Relaxed structures: P42/nmc ZrO2(101) on F-43m SiC(111)B

3 cells of ZrO2(101) on 8 of SiC(111)B, with [10-1] along [10-1]; the film is strained by −1.2% and −2.7% in the plane and +3.3% along its normal. The learned potential PET-MAD placed the film on the substrate, for up to three pairs of terminations. DFT then relaxed up to 6 Å on each side of the interface, with the rest of the substrate held and the rest of the film rigid, and the same atoms of each slab alone.

The interface (72 C, 84 O, 72 Si and 42 Zr atoms), relaxed in r2SCAN+rVV10:
270
Lattice="6.1523 0 0 0 10.6561 0 0 0 57.6" pbc="T T F"
C 3.077 1.777 7.202
C 0.001 7.105 7.202
Si 0.002 3.551 7.844
Si 3.078 8.879 7.844
Si 1.597 0.923 8.093
Si 4.556 0.923 8.094
Si 3.076 3.485 8.091
Si 1.48 6.251 8.094
Si 4.673 6.251 8.093
Si 0 8.813 8.091
C 1.525 4.432 8.549
C 4.629 4.432 8.546
C 1.552 9.76 8.546
C 4.601 9.76 8.549
C 0 1.791 8.552
C 3.077 7.119 8.552
C 3.077 1.776 8.906
C 0.001 7.104 8.906
Si 0 1.783 10.525
Si 1.532 4.436 10.524
Si 4.619 4.436 10.522
Si 3.076 7.111 10.525
Si 1.543 9.764 10.522
Si 4.608 9.764 10.524
Si 3.076 1.774 10.682
Si 0 7.102 10.682
C 6.152 0 11.13
C 3.075 5.328 11.13
C 1.521 2.672 11.176
C 4.63 2.673 11.177
C 6.151 5.307 11.176
C 1.554 8.001 11.177
C 4.597 8.001 11.176
C 3.075 10.636 11.176
Si 0 0 13.064
Si 3.076 0 13.064
Si 1.538 2.664 13.064
Si 4.614 2.664 13.064
Si 0 5.328 13.064
Si 3.076 5.328 13.064
Si 1.538 7.992 13.064
Si 4.614 7.992 13.064
C 1.538 0.888 13.692
C 4.614 0.888 13.692
C 0 3.552 13.692
C 3.076 3.552 13.692
C 1.538 6.216 13.692
C 4.614 6.216 13.692
C 0 8.88 13.692
C 3.076 8.88 13.692
Si 1.538 0.888 15.576
Si 4.614 0.888 15.576
Si 0 3.552 15.576
Si 3.076 3.552 15.576
Si 1.538 6.216 15.576
Si 4.614 6.216 15.576
Si 0 8.88 15.576
Si 3.076 8.88 15.576
C 0 1.776 16.203
C 3.076 1.776 16.203
C 1.538 4.44 16.203
C 4.614 4.44 16.203
C 0 7.104 16.203
C 3.076 7.104 16.203
C 1.538 9.768 16.203
C 4.614 9.768 16.203
Si 0 1.776 18.087
Si 3.076 1.776 18.087
Si 1.538 4.44 18.087
Si 4.614 4.44 18.087
Si 0 7.104 18.087
Si 3.076 7.104 18.087
Si 1.538 9.768 18.087
Si 4.614 9.768 18.087
C 0 0 18.715
C 3.076 0 18.715
C 1.538 2.664 18.715
C 4.614 2.664 18.715
C 0 5.328 18.715
C 3.076 5.328 18.715
C 1.538 7.992 18.715
C 4.614 7.992 18.715
Si 0 0 20.599
Si 3.076 0 20.599
Si 1.538 2.664 20.599
Si 4.614 2.664 20.599
Si 0 5.328 20.599
Si 3.076 5.328 20.599
Si 1.538 7.992 20.599
Si 4.614 7.992 20.599
C 1.538 0.888 21.227
C 4.614 0.888 21.227
C 0 3.552 21.227
C 3.076 3.552 21.227
C 1.538 6.216 21.227
C 4.614 6.216 21.227
C 0 8.88 21.227
C 3.076 8.88 21.227
Si 1.538 0.888 23.111
Si 4.614 0.888 23.111
Si 0 3.552 23.111
Si 3.076 3.552 23.111
Si 1.538 6.216 23.111
Si 4.614 6.216 23.111
Si 0 8.88 23.111
Si 3.076 8.88 23.111
C 0.004 1.777 23.739
C 3.076 1.776 23.739
C 1.539 4.434 23.74
C 4.619 4.441 23.735
C 3.069 7.104 23.729
C 6.15 7.103 23.739
C 1.538 9.775 23.738
C 4.616 9.765 23.741
Si 0.013 1.76 25.627
Si 3.085 1.764 25.626
Si 1.555 4.429 25.629
Si 4.624 4.451 25.62
Si 3.051 7.107 25.613
Si 6.141 7.117 25.626
Si 1.528 9.794 25.631
Si 4.623 9.766 25.636
C 4.629 2.671 26.221
C 3.083 5.325 26.227
C 1.519 8.029 26.242
C 4.578 7.974 26.249
C 6.144 0.009 26.28
C 1.553 2.655 26.285
C 0.025 5.317 26.253
C 3.092 10.654 26.26
Si 4.608 2.582 28.072
Si 3.09 5.396 28.11
Si 0.076 5.507 28.119
Si 4.616 7.935 28.135
Si 1.43 8.033 28.126
Si 3.091 0.048 28.152
Si 1.557 2.521 28.183
Si 6.112 10.641 28.23
O 3.052 8.903 28.494
C 3.107 3.592 28.744
C 1.626 6.336 28.729
C 1.558 0.755 28.827
C 4.644 6.154 28.771
C 6.017 8.874 28.764
C 4.593 0.912 28.862
O 3.403 3.674 30.191
O 0.611 2.227 30.826
O 0.575 5.271 30.846
O 3.543 7.524 30.861
Zr 4.672 5.66 31.098
Zr 1.61 7.05 31.247
O 1.005 9.01 31.172
Zr 1.534 0.308 31.317
Zr 4.991 8.975 31.327
Zr 4.773 2.059 31.352
Zr 1.667 3.742 31.519
O 5.631 0.25 31.739
O 5.692 7.167 32.016
O 2.845 1.937 32.122
O 5.126 3.856 32.145
O 3.225 9.86 32.055
O 2.861 5.446 32.19
O 1.674 7.402 33.376
O 1.451 0.277 33.464
O 1.424 3.682 33.482
O 5.058 9.094 33.603
O 4.967 1.923 33.681
O 4.964 5.608 33.978
Zr 2.805 9.195 34.043
Zr 2.739 1.967 34.297
Zr 2.853 5.685 34.34
Zr 5.708 3.762 34.392
Zr 5.909 7.353 34.429
Zr 5.815 0.2 34.465
O 3.553 3.753 34.925
O 3.641 7.468 34.949
O 3.603 0.205 34.963
O 0.969 9.121 35.231
O 0.91 1.984 35.285
O 1 5.633 35.257
O 5.705 0.251 36.49
O 5.705 3.803 36.49
O 5.705 7.355 36.49
O 3.048 2.018 36.806
O 3.048 5.57 36.806
O 3.048 9.122 36.806
Zr 0.833 2.022 37.341
Zr 0.833 5.574 37.341
Zr 0.833 9.126 37.341
Zr 3.86 0.243 37.472
Zr 3.86 3.795 37.472
Zr 3.86 7.347 37.472
O 1.634 0.248 38.02
O 1.634 3.8 38.02
O 1.634 7.352 38.02
O 5.137 2.02 38.324
O 5.137 5.572 38.324
O 5.137 9.124 38.324
O 3.715 0.251 39.546
O 3.715 3.803 39.546
O 3.715 7.355 39.546
O 1.058 2.018 39.862
O 1.058 5.57 39.862
O 1.058 9.122 39.862
Zr 4.995 2.022 40.397
Zr 4.995 5.574 40.397
Zr 4.995 9.126 40.397
Zr 1.87 0.243 40.528
Zr 1.87 3.795 40.528
Zr 1.87 7.347 40.528
O 5.796 0.248 41.076
O 5.796 3.8 41.076
O 5.796 7.352 41.076
O 3.147 2.02 41.38
O 3.147 5.572 41.38
O 3.147 9.124 41.38
O 1.726 0.251 42.602
O 1.726 3.803 42.602
O 1.726 7.355 42.602
O 5.221 2.018 42.918
O 5.221 5.57 42.918
O 5.221 9.122 42.918
Zr 3.006 2.022 43.453
Zr 3.006 5.574 43.453
Zr 3.006 9.126 43.453
Zr 6.032 0.243 43.584
Zr 6.032 3.795 43.584
Zr 6.032 7.347 43.584
O 3.807 0.248 44.132
O 3.807 3.8 44.132
O 3.807 7.352 44.132
O 1.158 2.02 44.436
O 1.158 5.572 44.436
O 1.158 9.124 44.436
O 5.926 0.243 45.654
O 5.926 3.796 45.654
O 5.926 7.348 45.654
O 3.231 2.022 45.94
O 3.231 5.574 45.94
O 3.231 9.126 45.94
Zr 1.011 2.021 46.532
Zr 1.011 5.573 46.532
Zr 1.011 9.125 46.532
Zr 4.072 0.246 46.581
Zr 4.072 3.798 46.581
Zr 4.072 7.35 46.581
O 1.858 0.246 47.206
O 1.858 3.798 47.206
O 1.858 7.35 47.206
O 5.304 2.019 47.451
O 5.304 5.571 47.451
O 5.304 9.123 47.451
O 3.966 0.242 48.645
O 3.966 3.794 48.645
O 3.966 7.346 48.645
O 1.243 2.022 48.866
O 1.243 5.574 48.866
O 1.243 9.126 48.866
Zr 2.091 0.249 49.507
Zr 2.091 3.801 49.507
Zr 2.091 7.353 49.507
Zr 5.126 2.019 49.554
Zr 5.126 5.571 49.554
Zr 5.126 9.123 49.554
O 6.074 0.245 50.25
O 6.074 3.797 50.25
O 6.074 7.349 50.25
O 3.257 2.016 50.435
O 3.257 5.568 50.435
O 3.257 9.12 50.435

The strained slab of P42/nmc ZrO2(101) alone (84 O and 42 Zr atoms), relaxed in r2SCAN+rVV10:
126
Lattice="6.1523 0 0 0 10.6561 0 0 0 33.6" pbc="T T F"
O 3.623 0.195 6.835
O 3.622 3.747 6.834
O 3.62 7.296 6.834
O 0.804 2.017 7.015
O 0.803 5.569 7.015
O 0.803 9.122 7.015
Zr 1.756 0.237 7.714
Zr 1.755 3.789 7.714
Zr 1.756 7.341 7.713
Zr 4.795 2.067 7.755
Zr 4.795 5.619 7.753
Zr 4.798 9.172 7.756
O 5.65 0.255 8.4
O 5.649 3.806 8.398
O 5.648 7.359 8.398
O 2.908 1.993 8.611
O 2.908 5.545 8.611
O 2.908 9.097 8.61
O 1.583 0.225 9.818
O 1.582 3.778 9.818
O 1.582 7.33 9.818
O 5.01 2.026 10.059
O 5.01 5.577 10.058
O 5.01 9.129 10.058
Zr 5.867 0.249 10.738
Zr 2.81 2.017 10.68
Zr 5.866 3.801 10.737
Zr 2.81 5.569 10.679
Zr 5.866 7.353 10.737
Zr 2.809 9.121 10.678
O 3.651 0.24 11.334
O 3.651 3.792 11.335
O 3.651 7.344 11.334
O 0.947 2.011 11.608
O 0.947 5.564 11.608
O 0.947 9.116 11.608
O 5.719 0.244 12.834
O 5.719 3.796 12.834
O 5.719 7.348 12.834
O 3.063 2.011 13.149
O 3.063 5.564 13.149
O 3.063 9.116 13.149
Zr 0.847 2.015 13.685
Zr 0.847 5.567 13.685
Zr 0.847 9.119 13.685
Zr 3.874 0.236 13.816
Zr 3.874 3.788 13.816
Zr 3.874 7.34 13.816
O 1.648 0.241 14.363
O 1.648 3.793 14.363
O 1.648 7.345 14.363
O 5.152 2.013 14.668
O 5.152 5.565 14.668
O 5.152 9.117 14.668
O 3.73 0.244 15.89
O 3.73 3.796 15.89
O 3.73 7.348 15.89
O 1.073 2.011 16.206
O 1.073 5.564 16.206
O 1.073 9.116 16.206
Zr 5.01 2.015 16.741
Zr 5.01 5.567 16.741
Zr 5.01 9.119 16.741
Zr 1.884 0.236 16.872
Zr 1.884 3.788 16.872
Zr 1.884 7.34 16.872
O 5.811 0.241 17.419
O 5.811 3.793 17.419
O 5.811 7.345 17.419
O 3.162 2.013 17.724
O 3.162 5.565 17.724
O 3.162 9.117 17.724
O 1.74 0.244 18.946
O 1.74 3.796 18.946
O 1.74 7.348 18.946
O 5.236 2.011 19.262
O 5.236 5.564 19.262
O 5.236 9.116 19.262
Zr 3.02 2.015 19.797
Zr 3.02 5.567 19.797
Zr 3.02 9.119 19.797
Zr 6.047 0.236 19.928
Zr 6.047 3.788 19.928
Zr 6.047 7.34 19.928
O 3.821 0.241 20.475
O 3.821 3.793 20.475
O 3.821 7.345 20.475
O 1.173 2.013 20.78
O 1.173 5.565 20.78
O 1.173 9.117 20.78
O 5.941 0.237 21.998
O 5.941 3.789 21.998
O 5.941 7.341 21.998
O 3.245 2.015 22.284
O 3.245 5.567 22.284
O 3.245 9.119 22.284
Zr 4.086 0.239 22.924
Zr 1.026 2.014 22.876
Zr 4.086 3.791 22.924
Zr 1.026 5.566 22.876
Zr 4.086 7.343 22.924
Zr 1.026 9.118 22.876
O 1.873 0.239 23.549
O 1.873 3.791 23.549
O 1.873 7.343 23.549
O 5.319 2.013 23.794
O 5.319 5.565 23.794
O 5.319 9.117 23.794
O 3.98 0.235 24.988
O 3.98 3.787 24.988
O 3.98 7.339 24.988
O 1.258 2.015 25.21
O 1.258 5.567 25.21
O 1.258 9.119 25.21
Zr 2.105 0.242 25.851
Zr 5.141 2.012 25.898
Zr 2.105 3.794 25.851
Zr 5.141 5.564 25.898
Zr 2.105 7.346 25.851
Zr 5.141 9.116 25.898
O 6.089 0.238 26.594
O 6.089 3.79 26.594
O 6.089 7.342 26.594
O 3.272 2.01 26.779
O 3.272 5.562 26.779
O 3.272 9.114 26.779

The interface (72 C, 84 O, 72 Si and 42 Zr atoms), relaxed in r2SCAN+rVV10:
270
Lattice="6.1523 0 0 0 10.6561 0 0 0 57.6" pbc="T T F"
Si 0.001 0.042 7.216
Si 1.499 2.637 7.214
Si 4.652 2.639 7.215
Si 3.078 5.37 7.216
Si 1.576 7.967 7.215
Si 4.576 7.965 7.214
C 1.515 0.898 7.498
C 4.641 0.9 7.501
C 0.001 3.517 7.5
C 3.075 3.548 7.457
C 1.565 6.228 7.501
C 4.591 6.226 7.498
C 3.077 8.845 7.5
C 6.151 8.876 7.457
Si 1.546 0.883 9.38
Si 4.609 0.883 9.381
Si 0 3.559 9.38
Si 1.532 6.211 9.381
Si 4.622 6.211 9.38
Si 3.077 8.887 9.38
Si 3.076 3.551 9.466
Si 0 8.879 9.466
C 0.001 1.776 10.036
C 3.077 1.772 10.016
C 1.535 4.441 10.017
C 4.616 4.441 10.016
C 0.001 7.1 10.016
C 3.077 7.104 10.036
C 1.54 9.769 10.016
C 4.612 9.769 10.017
Si 0 1.776 11.915
Si 3.076 1.776 11.915
Si 1.538 4.44 11.915
Si 4.614 4.44 11.915
Si 0 7.104 11.915
Si 3.076 7.104 11.915
Si 1.538 9.768 11.915
Si 4.614 9.768 11.915
C 0 0 12.542
C 3.076 0 12.542
C 1.538 2.664 12.542
C 4.614 2.664 12.542
C 0 5.328 12.542
C 3.076 5.328 12.542
C 1.538 7.992 12.542
C 4.614 7.992 12.542
Si 0 0 14.426
Si 3.076 0 14.426
Si 1.538 2.664 14.426
Si 4.614 2.664 14.426
Si 0 5.328 14.426
Si 3.076 5.328 14.426
Si 1.538 7.992 14.426
Si 4.614 7.992 14.426
C 1.538 0.888 15.054
C 4.614 0.888 15.054
C 0 3.552 15.054
C 3.076 3.552 15.054
C 1.538 6.216 15.054
C 4.614 6.216 15.054
C 0 8.88 15.054
C 3.076 8.88 15.054
Si 1.538 0.888 16.938
Si 4.614 0.888 16.938
Si 0 3.552 16.938
Si 3.076 3.552 16.938
Si 1.538 6.216 16.938
Si 4.614 6.216 16.938
Si 0 8.88 16.938
Si 3.076 8.88 16.938
C 0 1.776 17.566
C 3.076 1.776 17.566
C 1.538 4.44 17.566
C 4.614 4.44 17.566
C 0 7.104 17.566
C 3.076 7.104 17.566
C 1.538 9.768 17.566
C 4.614 9.768 17.566
Si 0 1.776 19.45
Si 3.076 1.776 19.45
Si 1.538 4.44 19.45
Si 4.614 4.44 19.45
Si 0 7.104 19.45
Si 3.076 7.104 19.45
Si 1.538 9.768 19.45
Si 4.614 9.768 19.45
C 0 0 20.078
C 3.076 0 20.078
C 1.538 2.664 20.078
C 4.614 2.664 20.078
C 0 5.328 20.078
C 3.076 5.328 20.078
C 1.538 7.992 20.078
C 4.614 7.992 20.078
Si 0 0 21.961
Si 3.076 0 21.961
Si 1.538 2.664 21.961
Si 4.614 2.664 21.961
Si 0 5.328 21.961
Si 3.076 5.328 21.961
Si 1.538 7.992 21.961
Si 4.614 7.992 21.961
C 1.538 0.888 22.589
C 4.614 0.888 22.589
C 0 3.552 22.589
C 3.076 3.552 22.589
C 1.538 6.216 22.589
C 4.614 6.216 22.589
C 0 8.88 22.589
C 3.076 8.88 22.589
Si 1.561 0.894 24.491
Si 4.595 0.899 24.485
Si 3.078 3.535 24.467
Si 6.146 3.54 24.487
Si 1.554 6.222 24.468
Si 4.603 6.221 24.471
Si 0 8.879 24.474
Si 3.078 8.883 24.456
C 0.003 1.744 25.119
C 1.55 4.44 25.056
C 4.594 4.451 25.093
C 0.004 7.074 25.09
C 1.547 9.757 25.072
C 4.607 9.77 25.053
C 3.08 1.81 25.194
C 3.081 7.131 25.151
Si 1.596 4.47 26.899
Si 1.635 9.817 26.94
Si 4.524 9.821 26.912
Si 0.004 1.658 27
Si 4.525 4.485 26.963
Si 0 6.985 26.953
Si 3.094 7.162 27.08
Si 3.083 1.788 27.213
C 3.076 0.012 27.61
C 0.014 5.225 27.609
C 4.71 8.041 27.619
C 6.151 10.511 27.591
C 1.449 2.725 27.679
C 4.723 2.729 27.678
C 3.025 5.382 27.669
C 1.458 7.987 27.684
Si 6.136 8.883 28.52
Si 0.011 3.575 28.553
Zr 2.279 6.138 29.826
O 0.1 8.669 30.133
O 0.122 3.845 30.158
O 4.225 6.186 30.193
O 0.51 0.91 30.62
O 3.754 2.551 30.847
O 3.773 9.874 30.878
O 2.461 7.797 31.091
O 2.442 4.628 31.16
Zr 4.607 7.979 31.32
Zr 4.762 0.887 31.421
Zr 1.634 2.601 31.378
Zr 4.613 4.441 31.365
Zr 1.652 9.793 31.364
O 5.8 6.211 32.086
O 2.41 0.877 32.198
O 5.911 2.804 32.339
O 5.931 9.632 32.334
O 4.359 4.501 33.404
O 4.357 7.928 33.38
O 4.61 0.886 33.492
O 1.95 2.806 33.608
O 1.958 9.606 33.604
O 1.799 6.211 33.783
Zr 5.766 6.215 34.087
Zr 5.78 2.661 34.349
Zr 5.781 9.755 34.335
Zr 2.714 0.876 34.371
Zr 2.625 4.516 34.531
Zr 2.635 7.903 34.528
O 0.575 0.879 34.897
O 0.397 4.445 34.971
O 0.396 7.975 34.97
O 3.934 2.635 35.305
O 3.95 6.216 35.318
O 3.935 9.789 35.303
O 2.543 0.887 36.552
O 2.543 4.439 36.552
O 2.543 7.991 36.552
O 6.039 2.655 36.868
O 6.039 6.207 36.868
O 6.039 9.759 36.868
Zr 3.823 2.658 37.403
Zr 3.823 6.21 37.403
Zr 3.823 9.762 37.403
Zr 0.698 0.879 37.534
Zr 0.698 4.431 37.534
Zr 0.698 7.983 37.534
O 4.625 0.884 38.082
O 4.625 4.436 38.082
O 4.625 7.988 38.082
O 1.976 2.656 38.386
O 1.976 6.208 38.386
O 1.976 9.76 38.386
O 0.554 0.887 39.608
O 0.554 4.439 39.608
O 0.554 7.991 39.608
O 4.049 2.655 39.924
O 4.049 6.207 39.924
O 4.049 9.759 39.924
Zr 1.834 2.658 40.459
Zr 1.834 6.21 40.459
Zr 1.834 9.762 40.459
Zr 4.861 0.879 40.59
Zr 4.861 4.431 40.59
Zr 4.861 7.983 40.59
O 2.635 0.884 41.138
O 2.635 4.436 41.138
O 2.635 7.988 41.138
O 6.138 2.656 41.442
O 6.138 6.208 41.442
O 6.138 9.76 41.442
O 4.716 0.887 42.664
O 4.716 4.439 42.664
O 4.716 7.991 42.664
O 2.059 2.655 42.98
O 2.059 6.207 42.98
O 2.059 9.759 42.98
Zr 5.996 2.658 43.515
Zr 5.996 6.21 43.515
Zr 5.996 9.762 43.515
Zr 2.871 0.879 43.647
Zr 2.871 4.431 43.647
Zr 2.871 7.983 43.647
O 0.645 0.884 44.194
O 0.645 4.436 44.194
O 0.645 7.988 44.194
O 4.149 2.656 44.498
O 4.149 6.208 44.498
O 4.149 9.76 44.498
O 2.764 0.88 45.716
O 2.764 4.432 45.716
O 2.764 7.984 45.716
O 0.069 2.658 46.002
O 0.069 6.21 46.002
O 0.069 9.762 46.002
Zr 0.91 0.882 46.643
Zr 4.002 2.657 46.594
Zr 0.91 4.434 46.643
Zr 4.002 6.209 46.594
Zr 0.91 7.986 46.643
Zr 4.002 9.761 46.594
O 4.849 0.882 47.268
O 4.849 4.434 47.268
O 4.849 7.986 47.268
O 2.143 2.655 47.513
O 2.143 6.208 47.513
O 2.143 9.76 47.513
O 0.804 0.878 48.707
O 0.804 4.43 48.707
O 0.804 7.982 48.707
O 4.234 2.658 48.928
O 4.234 6.21 48.928
O 4.234 9.762 48.928
Zr 5.082 0.885 49.569
Zr 1.965 2.655 49.617
Zr 5.082 4.437 49.569
Zr 1.965 6.207 49.617
Zr 5.082 7.989 49.569
Zr 1.965 9.759 49.617
O 2.913 0.881 50.312
O 2.913 4.433 50.312
O 2.913 7.985 50.312
O 0.096 2.652 50.497
O 0.096 6.205 50.497
O 0.096 9.757 50.497
